Relaxed crystal structures

BiBeCl5 (Cmcm), relaxed in r2SCAN+rVV10:
{"group": "Cmcm", "cell": {"a": 8.444, "b": 8.712, "c": 10.289}, "sites": [["Bi", "4c", 0, 0.1148, 0.25], ["Be", "4c", 0, 0.5105, 0.25], ["Cl", "4a", 0, 0, 0], ["Cl", "8f", 0, 0.3638, 0.0981], ["Cl", "8g", 0.1813, 0.6653, 0.25]]}

BiBeCl5 (Pnma), relaxed in r2SCAN+rVV10:
{"group": "Pnma", "cell": {"a": 9.916, "b": 8.481, "c": 9.245}, "sites": [["Bi", "4c", 0.8748, 0.25, 0.747], ["Be", "4c", 0.1286, 0.25, 0.3551], ["Cl", "8d", 0.1292, 0.0665, 0.2124], ["Cl", "4c", 0.9509, 0.25, 0.4631], ["Cl", "4c", 0.3027, 0.25, 0.4673], ["Cl", "4c", 0.128, 0.25, 0.8631]]}

BiBeCl5 (C2/m), relaxed in r2SCAN+rVV10:
{"group": "C2/m", "cell": {"a": 11.082, "b": 8.498, "c": 8.268, "beta": 108.27}, "sites": [["Bi", "4i", 0.1894, 0, 0.1607], ["Be", "4i", 0.3653, 0, 0.7235], ["Cl", "8j", 0.3315, 0.1816, 0.8696], ["Cl", "4i", 0.219, 0, 0.4995], ["Cl", "4i", 0.5374, 0, 0.7071], ["Cl", "4i", 0.959, 0, 0.181]]}

BiBeCl5 (C2/m), relaxed in r2SCAN+rVV10:
{"group": "C2/m", "cell": {"a": 11.976, "b": 5.387, "c": 11.983, "beta": 95.11}, "sites": [["Bi", "4i", 0.1523, 0, 0.6031], ["Be", "4g", 0, 0.2488, 0], ["Cl", "4i", 0.0489, 0, 0.3518], ["Cl", "4i", 0.118, 0, 0.0609], ["Cl", "4i", 0.237, 0, 0.7956], ["Cl", "4i", 0.3489, 0, 0.4431], ["Cl", "4i", 0.4488, 0, 0.1128]]}

BiBeCl5 (P21/c), relaxed in r2SCAN+rVV10:
{"group": "P2_1/c", "cell": {"a": 13.609, "b": 6.158, "c": 8.435, "beta": 84.22}, "sites": [["Bi", "4e", 0.1462, 1.0282, 0.0791], ["Be", "4e", 0.4019, 0.0136, 0.0149], ["Cl", "4e", 0.1281, 0.3869, 0.9425], ["Cl", "4e", 0.061, 0.8823, 0.8225], ["Cl", "4e", 0.3012, 0.8299, 0.9096], ["Cl", "4e", 0.3176, 0.2176, 0.1549], ["Cl", "4e", 0.5057, 0.1744, 0.8693]]}

BiBeCl5 (P21/c), relaxed in r2SCAN+rVV10:
{"group": "P2_1/c", "cell": {"a": 13.925, "b": 5.921, "c": 8.833, "beta": 111.54}, "sites": [["Bi", "4e", 0.1626, 0.0088, 0.1522], ["Be", "4e", 0.4222, 0.935, 0.2276], ["Cl", "4e", 0.162, 0.4037, 1.0581], ["Cl", "4e", 0.0418, 0.8878, 0.855], ["Cl", "4e", 0.2954, 0.9133, 0.0105], ["Cl", "4e", 0.3642, 0.0811, 0.3777], ["Cl", "4e", 0.4598, 0.6047, 0.2991]]}

BiBeCl5 (Pbcm), relaxed in r2SCAN+rVV10:
{"group": "Pbcm", "cell": {"a": 8.849, "b": 6.6, "c": 13.076}, "sites": [["Bi", "4d", 0.2368, 0.1189, 0.25], ["Be", "4c", 0.1956, 0.25, 0], ["Cl", "4d", 0.4163, 0.4045, 0.25], ["Cl", "8e", 0.0624, 0.1609, 0.6211], ["Cl", "8e", 0.3192, 0.0181, 0.0517]]}

BiBeCl5 (P21/c), relaxed in r2SCAN+rVV10:
{"group": "P2_1/c", "cell": {"a": 15.034, "b": 5.929, "c": 8.467, "beta": 110.52}, "sites": [["Bi", "4e", 0.1579, -0.0327, 0.1276], ["Be", "4e", 0.4991, 0.9179, 0.3569], ["Cl", "4e", 0.1681, 0.3708, 0.0507], ["Cl", "4e", 0.0314, 0.8584, 0.8516], ["Cl", "4e", 0.2739, 0.8767, -0.0143], ["Cl", "4e", 0.3947, 0.0831, 0.4094], ["Cl", "4e", 0.4556, 0.5946, 0.3006]]}

BeCl2 (P21/c), relaxed in r2SCAN+rVV10:
{"group": "P2_1/c", "cell": {"a": 5.833, "b": 5.788, "c": 9.125, "beta": 126.7}, "sites": [["Be", "4e", 0.0008, 0.9211, 0.1361], ["Cl", "4e", 0.6793, 0.0614, 0.8942], ["Cl", "4e", 0.894, 0.5852, 0.1369]]}

BiBeCl5 (C2/c), relaxed in r2SCAN+rVV10:
{"group": "C2/c", "cell": {"a": 26.08, "b": 5.397, "c": 10.521, "beta": 96.24}, "sites": [["Bi", "8f", 0.0711, 0.6509, 0.3939], ["Be", "8f", 0.1997, 0.7327, 0.477], ["Cl", "8f", 0.0597, 0.1036, 0.3327], ["Cl", "8f", 0.042, 0.6059, 0.1326], ["Cl", "8f", 0.1632, 0.5517, 0.3228], ["Cl", "8f", 0.1436, 0.8635, 0.5743], ["Cl", "8f", 0.249, 0.9823, 0.4128]]}

BiBeCl5 (C2/c), relaxed in r2SCAN+rVV10:
{"group": "C2/c", "cell": {"a": 24.54, "b": 5.637, "c": 10.63, "beta": 75.19}, "sites": [["Bi", "8f", 0.0809, 0.6061, 0.3256], ["Be", "8f", 0.2098, 0.8543, 0.2686], ["Cl", "8f", 0.0515, 0.0254, 0.3403], ["Cl", "8f", 0.0413, 0.5295, 0.1], ["Cl", "8f", 0.1714, 0.7403, 0.1334], ["Cl", "8f", 0.1625, 0.7477, 0.4424], ["Cl", "8f", 0.211, 0.2182, 0.2652]]}

BiBeCl5 (P21/c), relaxed in r2SCAN+rVV10:
{"group": "P2_1/c", "cell": {"a": 12.09, "b": 5.509, "c": 11.068, "beta": 98.04}, "sites": [["Bi", "4e", 0.1531, 0.983, 0.102], ["Be", "4e", 0.4164, 0.1014, 0.2179], ["Cl", "4e", 0.148, 0.4412, 0.0742], ["Cl", "4e", 0.0734, 0.961, 0.8635], ["Cl", "4e", 0.3597, 0.9919, 0.0427], ["Cl", "4e", 0.295, 0.0187, 0.3187], ["Cl", "4e", 0.4326, 0.4699, 0.2154]]}

BiBeCl5 (P-1), relaxed in r2SCAN+rVV10:
{"group": "P-1", "cell": {"a": 6.414, "b": 6.853, "c": 8.503, "alpha": 95.96, "beta": 110.56, "gamma": 91.04}, "sites": [["Bi", "2i", 0.0917, 0.4041, 0.2396], ["Be", "2i", 0.3856, 0.7305, 0.6957], ["Cl", "2i", 0.0978, 0.7435, 0.498], ["Cl", "2i", 0.1011, 0.2925, 0.9345], ["Cl", "2i", 0.3055, 0.8047, 0.9031], ["Cl", "2i", 0.3592, 0.0958, 0.308], ["Cl", "2i", 0.481, 0.4456, 0.6975]]}

LaBeCl5 (P-1), relaxed in r2SCAN+rVV10:
{"group": "P-1", "cell": {"a": 6.792, "b": 6.818, "c": 8.671, "alpha": 97.57, "beta": 117.31, "gamma": 88.73}, "sites": [["La", "2i", 0.1025, 0.4021, 0.2631], ["Be", "2i", 0.3806, 0.7255, 0.7101], ["Cl", "2i", 0.0693, 0.7469, 0.5045], ["Cl", "2i", 0.0583, 0.2785, 0.9232], ["Cl", "2i", 0.3362, 0.7652, 0.9225], ["Cl", "2i", 0.401, 0.0926, 0.2993], ["Cl", "2i", 0.4636, 0.4365, 0.6686]]}

LaBeCl5 (C2/c), relaxed in r2SCAN+rVV10:
{"group": "C2/c", "cell": {"a": 24.709, "b": 5.525, "c": 10.874, "beta": 71.76}, "sites": [["La", "8f", 0.0825, 0.5619, 0.3198], ["Be", "8f", 0.2094, 0.8621, 0.2659], ["Cl", "8f", 0.0596, 0.0668, 0.3124], ["Cl", "8f", 0.0422, 0.5752, 0.0933], ["Cl", "8f", 0.18, 0.7396, 0.126], ["Cl", "8f", 0.1589, 0.7582, 0.4403], ["Cl", "8f", 0.2095, 0.2329, 0.2623]]}
